Relaxed point defects in HfPd12Sn3 (P4/mmm)

Each is one defect in a periodic cell, named by the atoms that it adds and removes. Nearby atoms may have rearranged, and its site needn't be the most stable one. Unless it was free, the lattice is the bulk crystal's, which may come from another functional.

One interstitial C atom (CHf2Pd24Sn6), relaxed in r2SCAN with the lattice free:
33
Lattice="-3.9995 -3.9995 0 -3.9994 -0.0002 16.3297 -0.0001 0.0004 -32.6593" pbc="T T T"
Pd -5.971 -3.979 -22.352
Pd -3.982 -1.973 -22.352
Pd -5.98 -3.981 -18.311
Pd -3.98 -1.982 -18.311
Pd -5.988 -3.984 -14.394
Pd -3.977 -1.99 -14.394
Sn -7.979 -3.981 -12.473
Pd -5.98 -1.982 -12.267
Pd -5.497 -3.987 -10.199
C -5.98 -1.982 -10.196
Pd -3.975 -1.499 -10.199
Pd -5.98 -1.982 -8.128
Sn -7.979 -3.982 -7.911
Pd -5.989 -3.984 -6.023
Pd -3.978 -1.991 -6.023
Sn -7.979 -3.982 -4.017
Pd -5.98 -1.982 -4.01
Pd -5.979 -3.982 -1.981
Pd -3.98 -1.982 -1.981
Hf -7.979 -3.982 -0.043
Pd -5.98 -1.982 -0.025
Pd -5.971 -3.979 1.935
Pd -3.983 -1.974 1.935
Sn -7.979 -3.982 3.856
Pd -5.98 -1.982 4.101
Pd -6.462 -3.976 6.13
Pd -3.985 -2.465 6.13
Pd -5.98 -1.982 8.155
Sn -7.979 -3.982 8.419
Sn -7.979 -3.982 12.313
Pd -5.98 -1.982 12.323
Hf -7.979 -3.982 16.287
Pd -5.98 -1.982 16.313
